Relaxed structures from a DFT study of an adlayer of TaCp on N-terminated ε-TaN(10-11)

They can include metastable forms and reference structures, such as a clean host or a free molecule. Learned potentials proposed many of the starting structures, and made any amorphous part.

A slab (C5H5N84Ta85), relaxed in rev-vdW-DF2 with the first 98 atoms held:
179
Lattice="14.9646 0 0 -5.2147 13.088 0 0 0 27.5" pbc="T T F"
N 11.251 1.442 6
N 1.955 3.312 6
N 7.623 5.182 6
N -1.673 7.051 6
N 3.996 8.921 6
N 9.664 10.791 6
N 0.368 12.661 6
Ta 7.607 0.112 6.553
Ta 13.276 1.981 6.553
Ta 3.98 3.851 6.553
Ta 9.648 5.721 6.553
Ta 0.352 7.59 6.553
Ta 6.02 9.46 6.553
Ta -3.276 11.33 6.553
N 3.023 0.073 6.961
Ta 1.599 1.541 6.961
N 8.692 1.943 6.961
Ta 7.267 3.411 6.961
N -0.604 3.812 6.961
Ta -2.029 5.281 6.961
N 5.064 5.682 6.961
Ta 3.64 7.15 6.961
N 10.732 7.552 6.961
Ta 9.308 9.02 6.961
N 1.436 9.422 6.961
Ta 0.012 10.89 6.961
N 7.105 11.291 6.961
Ta 5.68 12.76 6.961
Ta 4.886 1.101 7.369
Ta 10.555 2.971 7.369
Ta 1.259 4.841 7.369
Ta 6.927 6.711 7.369
Ta -2.369 8.58 7.369
Ta 3.3 10.45 7.369
Ta 8.968 12.32 7.369
N -0.182 1.239 7.922
N 5.487 3.109 7.922
N 11.155 4.979 7.922
N 1.859 6.848 7.922
N 7.527 8.718 7.922
N -1.769 10.588 7.922
N 3.9 12.457 7.922
N 6.716 0.673 8.447
N 12.385 2.542 8.447
N 3.089 4.412 8.447
N 8.757 6.282 8.447
N -0.539 8.151 8.447
N 5.129 10.021 8.447
N -4.167 11.891 8.447
Ta 8.741 1.212 9
Ta -0.555 3.081 9
Ta 5.113 4.951 9
Ta 10.782 6.821 9
Ta 1.486 8.69 9
Ta 7.154 10.56 9
Ta -2.142 12.43 9
Ta 12.029 0.772 9.408
N 4.157 1.173 9.408
Ta 2.733 2.641 9.408
N 9.826 3.043 9.408
Ta 8.401 4.511 9.408
N 0.529 4.912 9.408
Ta -0.895 6.381 9.408
N 6.198 6.782 9.408
Ta 4.773 8.251 9.408
N -3.098 8.652 9.408
Ta 10.442 10.12 9.408
N 2.57 10.521 9.408
Ta 1.146 11.99 9.408
N 8.239 12.391 9.408
Ta 0.352 0.332 9.816
Ta 6.02 2.201 9.816
Ta 11.689 4.071 9.816
Ta 2.393 5.941 9.816
Ta 8.061 7.811 9.816
Ta -1.235 9.68 9.816
Ta 4.433 11.55 9.816
N 10.248 0.469 10.369
N 0.952 2.339 10.369
N 6.62 4.209 10.369
N 12.289 6.078 10.369
N 2.993 7.948 10.369
N 8.661 9.818 10.369
N -0.635 11.688 10.369
N 7.85 1.772 10.894
N -1.446 3.642 10.894
N 4.223 5.512 10.894
N 9.891 7.382 10.894
N 0.595 9.251 10.894
N 6.263 11.121 10.894
N -3.033 12.991 10.894
Ta 4.206 0.442 11.447
Ta 9.875 2.312 11.447
Ta 0.579 4.181 11.447
Ta 6.247 6.051 11.447
Ta -3.049 7.921 11.447
Ta 2.619 9.79 11.447
Ta 8.288 11.66 11.447
N 1.665 6.021 11.838
N 14.595 0.392 11.857
Ta 13.181 1.864 11.854
N 5.292 2.273 11.862
Ta 3.878 3.745 11.865
N 10.968 4.131 11.857
Ta 9.561 5.606 11.851
Ta 0.247 7.479 11.853
N 7.333 7.879 11.852
Ta 5.913 9.345 11.855
N -1.961 9.746 11.854
Ta -3.373 11.216 11.854
N 3.71 11.61 11.859
Ta 2.296 13.082 11.854
Ta 1.489 1.424 12.268
Ta 7.161 3.301 12.269
Ta 12.82 5.17 12.268
Ta 3.539 7.043 12.269
Ta 9.197 8.91 12.265
Ta -0.104 10.786 12.268
Ta 5.569 12.649 12.264
N 11.394 1.574 12.795
N 2.081 3.433 12.788
N 7.78 5.312 12.788
N -1.536 7.179 12.808
N 4.128 9.042 12.807
N 9.804 10.923 12.796
N 0.506 12.801 12.796
N 3.304 0.979 13.348
N 8.975 2.824 13.339
N -0.339 4.693 13.342
N 5.375 6.57 13.333
N 11.011 8.438 13.336
N 1.709 10.31 13.337
N 7.382 12.177 13.333
Ta 5.377 1.619 13.945
Ta 11.051 3.468 13.933
Ta 1.681 5.307 13.874
Ta 7.453 7.199 13.923
Ta -1.89 9.087 13.929
Ta 3.811 10.936 13.938
Ta 9.457 12.823 13.934
Ta 8.557 1.027 14.269
N 0.771 1.536 14.334
Ta -0.733 2.89 14.273
N 6.447 3.432 14.336
Ta 4.964 4.8 14.301
N 12.106 5.283 14.328
Ta 10.616 6.64 14.27
N 2.768 7.164 14.283
Ta 1.268 8.533 14.29
N 8.48 9.034 14.325
Ta 6.97 10.373 14.268
N -0.826 10.912 14.327
Ta -2.326 12.262 14.272
N 4.847 12.767 14.317
Ta 11.955 0.734 14.595
Ta 2.628 2.629 14.594
Ta 8.332 4.478 14.593
Ta -0.975 6.351 14.611
Ta 10.366 10.094 14.598
Ta 1.071 11.96 14.594
Ta 4.743 8.128 14.674
N 5.236 10.043 15.147
N 6.804 0.701 15.159
N 12.475 2.562 15.158
N 8.858 6.305 15.16
N -0.48 8.2 15.159
N -4.079 11.915 15.16
N 3.117 4.49 15.291
Ta 3.098 6.323 16.153
H 5.351 8.411 17
C 4.53 7.735 17.291
H 2.758 9.112 17.536
H 5.679 5.838 17.731
C 3.217 8.148 17.738
C 4.748 6.391 17.814
C 2.617 7.05 18.408
C 3.573 5.992 18.502
H 1.606 7.029 18.808
H 3.404 5.027 18.975

A slab (C5H5N84Ta85), relaxed in rev-vdW-DF2 with the first 98 atoms held:
179
Lattice="14.9646 0 0 -5.2147 13.088 0 0 0 27.5" pbc="T T F"
N 11.251 1.442 6
N 1.955 3.312 6
N 7.623 5.182 6
N -1.673 7.051 6
N 3.996 8.921 6
N 9.664 10.791 6
N 0.368 12.661 6
Ta 7.607 0.112 6.553
Ta 13.276 1.981 6.553
Ta 3.98 3.851 6.553
Ta 9.648 5.721 6.553
Ta 0.352 7.59 6.553
Ta 6.02 9.46 6.553
Ta -3.276 11.33 6.553
N 3.023 0.073 6.961
Ta 1.599 1.541 6.961
N 8.692 1.943 6.961
Ta 7.267 3.411 6.961
N -0.604 3.812 6.961
Ta -2.029 5.281 6.961
N 5.064 5.682 6.961
Ta 3.64 7.15 6.961
N 10.732 7.552 6.961
Ta 9.308 9.02 6.961
N 1.436 9.422 6.961
Ta 0.012 10.89 6.961
N 7.105 11.291 6.961
Ta 5.68 12.76 6.961
Ta 4.886 1.101 7.369
Ta 10.555 2.971 7.369
Ta 1.259 4.841 7.369
Ta 6.927 6.711 7.369
Ta -2.369 8.58 7.369
Ta 3.3 10.45 7.369
Ta 8.968 12.32 7.369
N -0.182 1.239 7.922
N 5.487 3.109 7.922
N 11.155 4.979 7.922
N 1.859 6.848 7.922
N 7.527 8.718 7.922
N -1.769 10.588 7.922
N 3.9 12.457 7.922
N 6.716 0.673 8.447
N 12.385 2.542 8.447
N 3.089 4.412 8.447
N 8.757 6.282 8.447
N -0.539 8.151 8.447
N 5.129 10.021 8.447
N -4.167 11.891 8.447
Ta 8.741 1.212 9
Ta -0.555 3.081 9
Ta 5.113 4.951 9
Ta 10.782 6.821 9
Ta 1.486 8.69 9
Ta 7.154 10.56 9
Ta -2.142 12.43 9
Ta 12.029 0.772 9.408
N 4.157 1.173 9.408
Ta 2.733 2.641 9.408
N 9.826 3.043 9.408
Ta 8.401 4.511 9.408
N 0.529 4.912 9.408
Ta -0.895 6.381 9.408
N 6.198 6.782 9.408
Ta 4.773 8.251 9.408
N -3.098 8.652 9.408
Ta 10.442 10.12 9.408
N 2.57 10.521 9.408
Ta 1.146 11.99 9.408
N 8.239 12.391 9.408
Ta 0.352 0.332 9.816
Ta 6.02 2.201 9.816
Ta 11.689 4.071 9.816
Ta 2.393 5.941 9.816
Ta 8.061 7.811 9.816
Ta -1.235 9.68 9.816
Ta 4.433 11.55 9.816
N 10.248 0.469 10.369
N 0.952 2.339 10.369
N 6.62 4.209 10.369
N 12.289 6.078 10.369
N 2.993 7.948 10.369
N 8.661 9.818 10.369
N -0.635 11.688 10.369
N 7.85 1.772 10.894
N -1.446 3.642 10.894
N 4.223 5.512 10.894
N 9.891 7.382 10.894
N 0.595 9.251 10.894
N 6.263 11.121 10.894
N -3.033 12.991 10.894
Ta 4.206 0.442 11.447
Ta 9.875 2.312 11.447
Ta 0.579 4.181 11.447
Ta 6.247 6.051 11.447
Ta -3.049 7.921 11.447
Ta 2.619 9.79 11.447
Ta 8.288 11.66 11.447
N 7.333 7.891 11.839
N 14.593 0.392 11.859
Ta 13.179 1.864 11.854
N 5.298 2.262 11.857
Ta 3.885 3.733 11.854
N 10.96 4.143 11.862
Ta 9.547 5.615 11.864
N 1.671 6 11.857
Ta 0.264 7.475 11.851
Ta 5.915 9.348 11.853
N -1.963 9.748 11.852
Ta -3.383 11.214 11.854
N 3.707 11.616 11.854
Ta 2.296 13.085 11.854
Ta 1.488 1.431 12.264
Ta 7.157 3.294 12.268
Ta 12.83 5.17 12.269
Ta 3.523 7.04 12.268
Ta 9.207 8.913 12.269
Ta -0.099 10.78 12.265
Ta 5.564 12.656 12.268
N 11.389 1.583 12.796
N 2.098 3.443 12.795
N 7.75 5.303 12.788
N -1.516 7.182 12.788
N 4.132 9.049 12.808
N 9.797 10.912 12.808
N 0.508 12.793 12.796
N 3.301 0.959 13.333
N 8.973 2.848 13.348
N -0.321 4.694 13.339
N 5.329 6.563 13.342
N 11.043 8.44 13.333
N 1.715 10.308 13.336
N 7.377 12.18 13.336
Ta 5.375 1.605 13.934
Ta 11.046 3.488 13.944
Ta 1.755 5.338 13.933
Ta 7.35 7.176 13.875
Ta -1.843 9.069 13.924
Ta 3.778 10.956 13.929
Ta 9.479 12.806 13.938
Ta 8.558 1.044 14.272
N 0.766 1.549 14.317
Ta -0.739 2.897 14.269
N 6.44 3.405 14.334
Ta 4.936 4.759 14.273
N 12.116 5.301 14.336
Ta 10.634 6.67 14.301
N 2.81 7.153 14.328
Ta 1.32 8.51 14.27
N 8.436 9.034 14.285
Ta 6.936 10.403 14.29
N -0.816 10.903 14.325
Ta -2.325 12.243 14.267
N 4.843 12.782 14.327
Ta 11.954 0.741 14.594
Ta 2.659 2.604 14.595
Ta 8.297 4.497 14.594
Ta -0.964 6.347 14.593
Ta 4.693 8.221 14.611
Ta 1.07 11.963 14.598
Ta 10.41 9.998 14.674
N -4.059 11.914 15.146
N 6.804 0.697 15.16
N 12.472 2.57 15.159
N 3.179 4.432 15.158
N -0.439 8.175 15.16
N 5.188 10.07 15.159
N 8.788 6.358 15.289
Ta 8.769 8.19 16.152
H -3.984 10.32 17.01
C 10.179 9.62 17.295
H 8.374 10.952 17.561
H 11.374 7.747 17.715
C 10.43 8.277 17.806
C 8.857 9.997 17.75
C 8.287 8.88 18.417
C 9.27 7.845 18.497
H 7.28 8.831 18.823
H 9.126 6.871 18.961

A slab (C5H5N84Ta85), relaxed in rev-vdW-DF2 with the first 98 atoms held:
179
Lattice="14.9646 0 0 -5.2147 13.088 0 0 0 27.5" pbc="T T F"
N 11.251 1.442 6
N 1.955 3.312 6
N 7.623 5.182 6
N -1.673 7.051 6
N 3.996 8.921 6
N 9.664 10.791 6
N 0.368 12.661 6
Ta 7.607 0.112 6.553
Ta 13.276 1.981 6.553
Ta 3.98 3.851 6.553
Ta 9.648 5.721 6.553
Ta 0.352 7.59 6.553
Ta 6.02 9.46 6.553
Ta -3.276 11.33 6.553
N 3.023 0.073 6.961
Ta 1.599 1.541 6.961
N 8.692 1.943 6.961
Ta 7.267 3.411 6.961
N -0.604 3.812 6.961
Ta -2.029 5.281 6.961
N 5.064 5.682 6.961
Ta 3.64 7.15 6.961
N 10.732 7.552 6.961
Ta 9.308 9.02 6.961
N 1.436 9.422 6.961
Ta 0.012 10.89 6.961
N 7.105 11.291 6.961
Ta 5.68 12.76 6.961
Ta 4.886 1.101 7.369
Ta 10.555 2.971 7.369
Ta 1.259 4.841 7.369
Ta 6.927 6.711 7.369
Ta -2.369 8.58 7.369
Ta 3.3 10.45 7.369
Ta 8.968 12.32 7.369
N -0.182 1.239 7.922
N 5.487 3.109 7.922
N 11.155 4.979 7.922
N 1.859 6.848 7.922
N 7.527 8.718 7.922
N -1.769 10.588 7.922
N 3.9 12.457 7.922
N 6.716 0.673 8.447
N 12.385 2.542 8.447
N 3.089 4.412 8.447
N 8.757 6.282 8.447
N -0.539 8.151 8.447
N 5.129 10.021 8.447
N -4.167 11.891 8.447
Ta 8.741 1.212 9
Ta -0.555 3.081 9
Ta 5.113 4.951 9
Ta 10.782 6.821 9
Ta 1.486 8.69 9
Ta 7.154 10.56 9
Ta -2.142 12.43 9
Ta 12.029 0.772 9.408
N 4.157 1.173 9.408
Ta 2.733 2.641 9.408
N 9.826 3.043 9.408
Ta 8.401 4.511 9.408
N 0.529 4.912 9.408
Ta -0.895 6.381 9.408
N 6.198 6.782 9.408
Ta 4.773 8.251 9.408
N -3.098 8.652 9.408
Ta 10.442 10.12 9.408
N 2.57 10.521 9.408
Ta 1.146 11.99 9.408
N 8.239 12.391 9.408
Ta 0.352 0.332 9.816
Ta 6.02 2.201 9.816
Ta 11.689 4.071 9.816
Ta 2.393 5.941 9.816
Ta 8.061 7.811 9.816
Ta -1.235 9.68 9.816
Ta 4.433 11.55 9.816
N 10.248 0.469 10.369
N 0.952 2.339 10.369
N 6.62 4.209 10.369
N 12.289 6.078 10.369
N 2.993 7.948 10.369
N 8.661 9.818 10.369
N -0.635 11.688 10.369
N 7.85 1.772 10.894
N -1.446 3.642 10.894
N 4.223 5.512 10.894
N 9.891 7.382 10.894
N 0.595 9.251 10.894
N 6.263 11.121 10.894
N -3.033 12.991 10.894
Ta 4.206 0.442 11.447
Ta 9.875 2.312 11.447
Ta 0.579 4.181 11.447
Ta 6.247 6.051 11.447
Ta -3.049 7.921 11.447
Ta 2.619 9.79 11.447
Ta 8.288 11.66 11.447
N 7.333 7.891 11.838
N 14.593 0.392 11.859
Ta 13.179 1.864 11.854
N 5.298 2.262 11.857
Ta 3.885 3.733 11.854
N 10.96 4.143 11.862
Ta 9.547 5.615 11.864
N 1.671 6 11.857
Ta 0.264 7.475 11.851
Ta 5.915 9.348 11.853
N -1.963 9.748 11.852
Ta -3.383 11.214 11.854
N 3.708 11.616 11.854
Ta 2.296 13.085 11.854
Ta 1.488 1.431 12.264
Ta 7.157 3.294 12.268
Ta 12.83 5.17 12.269
Ta 3.523 7.04 12.268
Ta 9.207 8.913 12.27
Ta -0.1 10.78 12.265
Ta 5.564 12.656 12.268
N 11.389 1.582 12.796
N 2.098 3.443 12.795
N 7.75 5.302 12.788
N -1.516 7.182 12.788
N 4.132 9.049 12.808
N 9.797 10.911 12.808
N 0.508 12.793 12.796
N 3.301 0.959 13.333
N 8.972 2.848 13.348
N -0.321 4.694 13.339
N 5.329 6.563 13.342
N 11.043 8.441 13.334
N 1.715 10.308 13.336
N 7.377 12.18 13.336
Ta 5.375 1.605 13.934
Ta 11.046 3.488 13.944
Ta 1.755 5.338 13.933
Ta 7.35 7.175 13.874
Ta -1.843 9.069 13.924
Ta 3.778 10.956 13.929
Ta 9.479 12.806 13.938
Ta 8.558 1.044 14.272
N 0.765 1.549 14.317
Ta -0.739 2.897 14.269
N 6.44 3.405 14.334
Ta 4.936 4.759 14.273
N 12.116 5.301 14.336
Ta 10.635 6.67 14.301
N 2.81 7.153 14.328
Ta 1.32 8.51 14.27
N 8.435 9.035 14.285
Ta 6.936 10.403 14.289
N -0.816 10.903 14.325
Ta -2.325 12.243 14.267
N 4.843 12.782 14.327
Ta 11.954 0.741 14.594
Ta 2.659 2.604 14.595
Ta 8.297 4.497 14.594
Ta -0.964 6.348 14.593
Ta 4.693 8.221 14.611
Ta 1.07 11.963 14.598
Ta 10.409 9.999 14.675
N -4.059 11.914 15.145
N 6.804 0.697 15.16
N 12.472 2.57 15.159
N 3.179 4.432 15.158
N -0.439 8.175 15.16
N 5.188 10.07 15.159
N 8.789 6.357 15.29
Ta 8.762 8.189 16.152
H -4.028 10.356 17.025
C 10.143 9.643 17.301
H 8.316 10.948 17.547
H 11.362 7.788 17.736
C 8.811 10.001 17.742
C 10.41 8.305 17.819
C 8.252 8.877 18.408
C 9.25 7.857 18.5
H 7.242 8.814 18.805
H 9.116 6.883 18.964

A slab (C5H5N84Ta85), relaxed in rev-vdW-DF2 with the first 98 atoms held:
179
Lattice="14.9646 0 0 -5.2147 13.088 0 0 0 27.5" pbc="T T F"
N 11.251 1.442 6
N 1.955 3.312 6
N 7.623 5.182 6
N -1.673 7.051 6
N 3.996 8.921 6
N 9.664 10.791 6
N 0.368 12.661 6
Ta 7.607 0.112 6.553
Ta 13.276 1.981 6.553
Ta 3.98 3.851 6.553
Ta 9.648 5.721 6.553
Ta 0.352 7.59 6.553
Ta 6.02 9.46 6.553
Ta -3.276 11.33 6.553
N 3.023 0.073 6.961
Ta 1.599 1.541 6.961
N 8.692 1.943 6.961
Ta 7.267 3.411 6.961
N -0.604 3.812 6.961
Ta -2.029 5.281 6.961
N 5.064 5.682 6.961
Ta 3.64 7.15 6.961
N 10.732 7.552 6.961
Ta 9.308 9.02 6.961
N 1.436 9.422 6.961
Ta 0.012 10.89 6.961
N 7.105 11.291 6.961
Ta 5.68 12.76 6.961
Ta 4.886 1.101 7.369
Ta 10.555 2.971 7.369
Ta 1.259 4.841 7.369
Ta 6.927 6.711 7.369
Ta -2.369 8.58 7.369
Ta 3.3 10.45 7.369
Ta 8.968 12.32 7.369
N -0.182 1.239 7.922
N 5.487 3.109 7.922
N 11.155 4.979 7.922
N 1.859 6.848 7.922
N 7.527 8.718 7.922
N -1.769 10.588 7.922
N 3.9 12.457 7.922
N 6.716 0.673 8.447
N 12.385 2.542 8.447
N 3.089 4.412 8.447
N 8.757 6.282 8.447
N -0.539 8.151 8.447
N 5.129 10.021 8.447
N -4.167 11.891 8.447
Ta 8.741 1.212 9
Ta -0.555 3.081 9
Ta 5.113 4.951 9
Ta 10.782 6.821 9
Ta 1.486 8.69 9
Ta 7.154 10.56 9
Ta -2.142 12.43 9
Ta 12.029 0.772 9.408
N 4.157 1.173 9.408
Ta 2.733 2.641 9.408
N 9.826 3.043 9.408
Ta 8.401 4.511 9.408
N 0.529 4.912 9.408
Ta -0.895 6.381 9.408
N 6.198 6.782 9.408
Ta 4.773 8.251 9.408
N -3.098 8.652 9.408
Ta 10.442 10.12 9.408
N 2.57 10.521 9.408
Ta 1.146 11.99 9.408
N 8.239 12.391 9.408
Ta 0.352 0.332 9.816
Ta 6.02 2.201 9.816
Ta 11.689 4.071 9.816
Ta 2.393 5.941 9.816
Ta 8.061 7.811 9.816
Ta -1.235 9.68 9.816
Ta 4.433 11.55 9.816
N 10.248 0.469 10.369
N 0.952 2.339 10.369
N 6.62 4.209 10.369
N 12.289 6.078 10.369
N 2.993 7.948 10.369
N 8.661 9.818 10.369
N -0.635 11.688 10.369
N 7.85 1.772 10.894
N -1.446 3.642 10.894
N 4.223 5.512 10.894
N 9.891 7.382 10.894
N 0.595 9.251 10.894
N 6.263 11.121 10.894
N -3.033 12.991 10.894
Ta 4.206 0.442 11.447
Ta 9.875 2.312 11.447
Ta 0.579 4.181 11.447
Ta 6.247 6.051 11.447
Ta -3.049 7.921 11.447
Ta 2.619 9.79 11.447
Ta 8.288 11.66 11.447
N 5.293 2.282 11.838
Ta 7.506 0.006 11.865
N 14.595 0.391 11.857
Ta 13.188 1.866 11.851
Ta 3.874 3.74 11.854
N 10.961 4.139 11.852
Ta 9.541 5.605 11.854
N 1.667 6.007 11.854
Ta 0.255 7.476 11.854
N 7.338 7.871 11.859
Ta 5.924 9.342 11.854
N -1.957 9.741 11.857
Ta -3.37 11.212 11.854
N 3.705 11.622 11.863
Ta 1.482 1.431 12.268
Ta 7.167 3.304 12.269
Ta 12.824 5.171 12.265
Ta 3.524 7.047 12.268
Ta 9.197 8.909 12.264
Ta -0.098 10.773 12.268
Ta 5.574 12.649 12.269
N 11.408 1.573 12.788
N 2.091 3.44 12.808
N 7.757 5.302 12.807
N -1.533 7.184 12.796
N 4.133 9.061 12.796
N 9.807 10.922 12.795
N 0.494 12.781 12.787
N 3.288 0.954 13.342
N 9.002 2.831 13.334
N -0.326 4.699 13.336
N 5.337 6.571 13.336
N 11.01 8.438 13.333
N 1.717 10.328 13.348
N 7.388 12.172 13.34
Ta 5.309 1.567 13.873
Ta 11.08 3.46 13.924
Ta 1.737 5.347 13.929
Ta 7.438 7.196 13.938
Ta -1.88 9.084 13.934
Ta 3.791 10.967 13.945
Ta 9.464 12.817 13.933
Ta 8.594 1.061 14.302
N 0.769 1.544 14.328
Ta -0.721 2.901 14.27
N 6.395 3.427 14.284
Ta 4.895 4.794 14.289
N 12.107 5.294 14.325
Ta 10.598 6.634 14.267
N 2.802 7.173 14.327
Ta 1.302 8.523 14.272
N 8.475 9.027 14.317
Ta 6.97 10.375 14.269
N -0.815 10.884 14.334
Ta -2.319 12.238 14.273
N 4.86 12.78 14.337
Ta 11.96 0.739 14.593
Ta 2.653 2.612 14.611
Ta -0.971 6.354 14.598
Ta 4.699 8.22 14.594
Ta 10.368 10.083 14.595
Ta 1.041 11.977 14.594
Ta 8.37 4.389 14.675
N 8.864 6.305 15.146
N 12.486 2.566 15.16
N 3.147 4.461 15.159
N -0.451 8.176 15.16
N 5.217 10.049 15.159
N -4.076 11.911 15.158
N 6.747 0.75 15.291
Ta 6.717 2.582 16.152
H 8.945 4.699 17.007
C 8.123 4.02 17.289
H 6.341 5.394 17.489
C 6.8 4.434 17.71
H 9.273 2.134 17.778
C 8.339 2.685 17.837
C 6.196 3.343 18.388
C 7.155 2.292 18.514
H 5.178 3.324 18.772
H 6.982 1.334 19

A slab (C5H5N84Ta85), relaxed in rev-vdW-DF2 with the first 98 atoms held:
179
Lattice="14.9646 0 0 -5.2147 13.088 0 0 0 27.5" pbc="T T F"
N 11.251 1.442 6
N 1.955 3.312 6
N 7.623 5.182 6
N -1.673 7.051 6
N 3.996 8.921 6
N 9.664 10.791 6
N 0.368 12.661 6
Ta 7.607 0.112 6.553
Ta 13.276 1.981 6.553
Ta 3.98 3.851 6.553
Ta 9.648 5.721 6.553
Ta 0.352 7.59 6.553
Ta 6.02 9.46 6.553
Ta -3.276 11.33 6.553
N 3.023 0.073 6.961
Ta 1.599 1.541 6.961
N 8.692 1.943 6.961
Ta 7.267 3.411 6.961
N -0.604 3.812 6.961
Ta -2.029 5.281 6.961
N 5.064 5.682 6.961
Ta 3.64 7.15 6.961
N 10.732 7.552 6.961
Ta 9.308 9.02 6.961
N 1.436 9.422 6.961
Ta 0.012 10.89 6.961
N 7.105 11.291 6.961
Ta 5.68 12.76 6.961
Ta 4.886 1.101 7.369
Ta 10.555 2.971 7.369
Ta 1.259 4.841 7.369
Ta 6.927 6.711 7.369
Ta -2.369 8.58 7.369
Ta 3.3 10.45 7.369
Ta 8.968 12.32 7.369
N -0.182 1.239 7.922
N 5.487 3.109 7.922
N 11.155 4.979 7.922
N 1.859 6.848 7.922
N 7.527 8.718 7.922
N -1.769 10.588 7.922
N 3.9 12.457 7.922
N 6.716 0.673 8.447
N 12.385 2.542 8.447
N 3.089 4.412 8.447
N 8.757 6.282 8.447
N -0.539 8.151 8.447
N 5.129 10.021 8.447
N -4.167 11.891 8.447
Ta 8.741 1.212 9
Ta -0.555 3.081 9
Ta 5.113 4.951 9
Ta 10.782 6.821 9
Ta 1.486 8.69 9
Ta 7.154 10.56 9
Ta -2.142 12.43 9
Ta 12.029 0.772 9.408
N 4.157 1.173 9.408
Ta 2.733 2.641 9.408
N 9.826 3.043 9.408
Ta 8.401 4.511 9.408
N 0.529 4.912 9.408
Ta -0.895 6.381 9.408
N 6.198 6.782 9.408
Ta 4.773 8.251 9.408
N -3.098 8.652 9.408
Ta 10.442 10.12 9.408
N 2.57 10.521 9.408
Ta 1.146 11.99 9.408
N 8.239 12.391 9.408
Ta 0.352 0.332 9.816
Ta 6.02 2.201 9.816
Ta 11.689 4.071 9.816
Ta 2.393 5.941 9.816
Ta 8.061 7.811 9.816
Ta -1.235 9.68 9.816
Ta 4.433 11.55 9.816
N 10.248 0.469 10.369
N 0.952 2.339 10.369
N 6.62 4.209 10.369
N 12.289 6.078 10.369
N 2.993 7.948 10.369
N 8.661 9.818 10.369
N -0.635 11.688 10.369
N 7.85 1.772 10.894
N -1.446 3.642 10.894
N 4.223 5.512 10.894
N 9.891 7.382 10.894
N 0.595 9.251 10.894
N 6.263 11.121 10.894
N -3.033 12.991 10.894
Ta 4.206 0.442 11.447
Ta 9.875 2.312 11.447
Ta 0.579 4.181 11.447
Ta 6.247 6.051 11.447
Ta -3.049 7.921 11.447
Ta 2.619 9.79 11.447
Ta 8.288 11.66 11.447
N 1.665 6.021 11.838
N 14.595 0.392 11.857
Ta 13.181 1.864 11.854
N 5.292 2.273 11.862
Ta 3.878 3.745 11.864
N 10.967 4.131 11.857
Ta 9.56 5.606 11.851
Ta 0.247 7.479 11.854
N 7.333 7.879 11.852
Ta 5.914 9.345 11.854
N -1.961 9.746 11.854
Ta -3.373 11.216 11.854
N 3.71 11.61 11.859
Ta 2.296 13.082 11.854
Ta 1.489 1.424 12.268
Ta 7.161 3.301 12.269
Ta 12.819 5.17 12.268
Ta 3.539 7.043 12.269
Ta 9.197 8.91 12.265
Ta -0.104 10.786 12.268
Ta 5.569 12.649 12.264
N 11.394 1.574 12.795
N 2.081 3.433 12.788
N 7.78 5.312 12.788
N -1.536 7.179 12.808
N 4.129 9.042 12.808
N 9.804 10.923 12.796
N 0.506 12.801 12.796
N 3.304 0.979 13.348
N 8.976 2.824 13.339
N -0.34 4.693 13.342
N 5.375 6.57 13.334
N 11.011 8.438 13.336
N 1.709 10.31 13.336
N 7.382 12.178 13.333
Ta 5.378 1.618 13.944
Ta 11.051 3.468 13.933
Ta 1.681 5.306 13.874
Ta 7.453 7.199 13.924
Ta -1.89 9.087 13.929
Ta 3.811 10.936 13.938
Ta 9.457 12.823 13.934
Ta 8.557 1.027 14.269
N 0.771 1.536 14.334
Ta -0.732 2.89 14.273
N 6.447 3.431 14.336
Ta 4.966 4.8 14.301
N 12.106 5.283 14.328
Ta 10.616 6.641 14.27
N 2.768 7.165 14.285
Ta 1.268 8.533 14.29
N 8.48 9.033 14.325
Ta 6.971 10.373 14.267
N -0.825 10.912 14.327
Ta -2.325 12.262 14.272
N 4.847 12.767 14.317
Ta 11.955 0.735 14.595
Ta 2.628 2.628 14.594
Ta 8.332 4.478 14.593
Ta -0.975 6.351 14.611
Ta 10.366 10.093 14.598
Ta 1.071 11.959 14.594
Ta 4.742 8.129 14.674
N 5.237 10.044 15.146
N 6.804 0.7 15.159
N 12.475 2.562 15.158
N 8.857 6.305 15.16
N -0.481 8.2 15.159
N -4.079 11.915 15.16
N 3.12 4.488 15.29
Ta 3.096 6.32 16.152
H 5.306 8.454 17.009
C 4.5 7.758 17.293
H 2.698 9.098 17.534
H 5.686 5.885 17.737
C 3.176 8.143 17.735
C 4.744 6.419 17.817
C 2.598 7.034 18.406
C 3.576 5.996 18.503
H 1.587 6.992 18.805
H 3.426 5.028 18.975
